Relaxed structures: MgSe2

Biaxial strain was applied to MgSe2 in the (0001) plane. Positive strain is tensile. The atoms and the rest of the lattice relaxed, so that the only stress is the imposed one.

MgSe2 (R-3m), relaxed in HSE06 (our DFT code):
{"group": "R-3m", "cell": {"a": 4.184, "c": 14.717}, "sites": [["Mg", "3a", 0, 0, 0], ["Se", "6c", 0, 0, 0.4197]]}

MgSe2 (R-3m), relaxed in AM05 (VASP):
{"group": "R-3m", "cell": {"a": 4.182, "c": 14.711}, "sites": [["Mg", "3a", 0, 0, 0], ["Se", "6c", 0, 0, 0.4188]]}

MgSe2 (R-3m), relaxed in SCAN (VASP):
{"group": "R-3m", "cell": {"a": 4.157, "c": 14.753}, "sites": [["Mg", "3a", 0, 0, 0], ["Se", "6c", 0, 0, 0.4194]]}

MgSe2 (R-3m), relaxed in LDA (SIESTA):
{"group": "R-3m", "cell": {"a": 4.148, "c": 14.82}, "sites": [["Mg", "3a", 0, 0, 0], ["Se", "6c", 0, 0, 0.4178]]}

MgSe2 (R-3m), +1.2% biaxial strain in the (0001) plane, relaxed in HSE06 (our DFT code):
{"group": "R-3m", "cell": {"a": 4.235, "c": 14.647}, "sites": [["Mg", "3a", 0, 0, 0], ["Se", "6c", 0, 0, 0.4192]]}

MgSe2 (R-3m), +1.2% biaxial strain in the (0001) plane, relaxed in PBEsol (our DFT code):
{"group": "R-3m", "cell": {"a": 4.215, "c": 14.617}, "sites": [["Mg", "3a", 0, 0, 0], ["Se", "6c", 0, 0, 0.4182]]}

MgSe2 (R-3m), +1.2% biaxial strain in the (0001) plane, relaxed in r2SCAN (our DFT code):
{"group": "R-3m", "cell": {"a": 4.226, "c": 14.719}, "sites": [["Mg", "3a", 0, 0, 0], ["Se", "6c", 0, 0, 0.4191]]}

MgSe2 (R-3m), +1.2% biaxial strain in the (0001) plane, relaxed in AM05 (VASP):
{"group": "R-3m", "cell": {"a": 4.232, "c": 14.635}, "sites": [["Mg", "3a", 0, 0, 0], ["Se", "6c", 0, 0, 0.4183]]}

MgSe2 (R-3m), +1.2% biaxial strain in the (0001) plane, relaxed in SCAN (VASP):
{"group": "R-3m", "cell": {"a": 4.207, "c": 14.684}, "sites": [["Mg", "3a", 0, 0, 0], ["Se", "6c", 0, 0, 0.4189]]}

MgSe2 (R-3m), +1.2% biaxial strain in the (0001) plane, relaxed in LDA (SIESTA):
{"group": "R-3m", "cell": {"a": 4.198, "c": 14.736}, "sites": [["Mg", "3a", 0, 0, 0], ["Se", "6c", 0, 0, 0.4172]]}

MgSe2 (R-3m), +2.4% biaxial strain in the (0001) plane, relaxed in HSE06 (our DFT code):
{"group": "R-3m", "cell": {"a": 4.285, "c": 14.579}, "sites": [["Mg", "3a", 0, 0, 0], ["Se", "6c", 0, 0, 0.4188]]}

MgSe2 (R-3m), +2.4% biaxial strain in the (0001) plane, relaxed in PBEsol (our DFT code):
{"group": "R-3m", "cell": {"a": 4.265, "c": 14.541}, "sites": [["Mg", "3a", 0, 0, 0], ["Se", "6c", 0, 0, 0.4177]]}

MgSe2 (R-3m), +2.4% biaxial strain in the (0001) plane, relaxed in r2SCAN (our DFT code):
{"group": "R-3m", "cell": {"a": 4.276, "c": 14.652}, "sites": [["Mg", "3a", 0, 0, 0], ["Se", "6c", 0, 0, 0.4186]]}

MgSe2 (R-3m), +2.4% biaxial strain in the (0001) plane, relaxed in AM05 (VASP):
{"group": "R-3m", "cell": {"a": 4.282, "c": 14.561}, "sites": [["Mg", "3a", 0, 0, 0], ["Se", "6c", 0, 0, 0.4178]]}

MgSe2 (R-3m), +2.4% biaxial strain in the (0001) plane, relaxed in SCAN (VASP):
{"group": "R-3m", "cell": {"a": 4.257, "c": 14.617}, "sites": [["Mg", "3a", 0, 0, 0], ["Se", "6c", 0, 0, 0.4184]]}

MgSe2 (R-3m), +2.4% biaxial strain in the (0001) plane, relaxed in LDA (SIESTA):
{"group": "R-3m", "cell": {"a": 4.248, "c": 14.656}, "sites": [["Mg", "3a", 0, 0, 0], ["Se", "6c", 0, 0, 0.4167]]}

MgSe2 (R-3m), +3.6% biaxial strain in the (0001) plane, relaxed in HSE06 (our DFT code):
{"group": "R-3m", "cell": {"a": 4.335, "c": 14.513}, "sites": [["Mg", "3a", 0, 0, 0], ["Se", "6c", 0, 0, 0.4183]]}

MgSe2 (R-3m), +3.6% biaxial strain in the (0001) plane, relaxed in PBEsol (our DFT code):
{"group": "R-3m", "cell": {"a": 4.315, "c": 14.466}, "sites": [["Mg", "3a", 0, 0, 0], ["Se", "6c", 0, 0, 0.4172]]}

MgSe2 (R-3m), +3.6% biaxial strain in the (0001) plane, relaxed in r2SCAN (our DFT code):
{"group": "R-3m", "cell": {"a": 4.326, "c": 14.587}, "sites": [["Mg", "3a", 0, 0, 0], ["Se", "6c", 0, 0, 0.4182]]}

MgSe2 (R-3m), +3.6% biaxial strain in the (0001) plane, relaxed in AM05 (VASP):
{"group": "R-3m", "cell": {"a": 4.332, "c": 14.49}, "sites": [["Mg", "3a", 0, 0, 0], ["Se", "6c", 0, 0, 0.4173]]}

MgSe2 (R-3m), +3.6% biaxial strain in the (0001) plane, relaxed in SCAN (VASP):
{"group": "R-3m", "cell": {"a": 4.307, "c": 14.55}, "sites": [["Mg", "3a", 0, 0, 0], ["Se", "6c", 0, 0, 0.418]]}

MgSe2 (R-3m), +3.6% biaxial strain in the (0001) plane, relaxed in LDA (SIESTA):
{"group": "R-3m", "cell": {"a": 4.297, "c": 14.578}, "sites": [["Mg", "3a", 0, 0, 0], ["Se", "6c", 0, 0, 0.4161]]}

MgSe2 (R-3m), +3.6% biaxial strain in the (0001) plane, other dimensions held, relaxed in HSE06 (our DFT code):
{"group": "R-3m", "cell": {"a": 4.335, "c": 14.717}, "sites": [["Mg", "3a", 0, 0, 0], ["Se", "6c", 0, 0, 0.419]]}

MgSe2 (R-3m), +3.6% biaxial strain in the (0001) plane, other dimensions held, relaxed in PBEsol (our DFT code):
{"group": "R-3m", "cell": {"a": 4.315, "c": 14.696}, "sites": [["Mg", "3a", 0, 0, 0], ["Se", "6c", 0, 0, 0.418]]}

MgSe2 (R-3m), +3.6% biaxial strain in the (0001) plane, other dimensions held, relaxed in r2SCAN (our DFT code):
{"group": "R-3m", "cell": {"a": 4.326, "c": 14.789}, "sites": [["Mg", "3a", 0, 0, 0], ["Se", "6c", 0, 0, 0.4189]]}

MgSe2 (R-3m), +3.6% biaxial strain in the (0001) plane, other dimensions held, relaxed in AM05 (VASP):
{"group": "R-3m", "cell": {"a": 4.332, "c": 14.711}, "sites": [["Mg", "3a", 0, 0, 0], ["Se", "6c", 0, 0, 0.4181]]}

MgSe2 (R-3m), +3.6% biaxial strain in the (0001) plane, other dimensions held, relaxed in SCAN (VASP):
{"group": "R-3m", "cell": {"a": 4.307, "c": 14.752}, "sites": [["Mg", "3a", 0, 0, 0], ["Se", "6c", 0, 0, 0.4187]]}

MgSe2 (R-3m), +3.6% biaxial strain in the (0001) plane, other dimensions held, relaxed in LDA (SIESTA):
{"group": "R-3m", "cell": {"a": 4.297, "c": 14.82}, "sites": [["Mg", "3a", 0, 0, 0], ["Se", "6c", 0, 0, 0.4169]]}
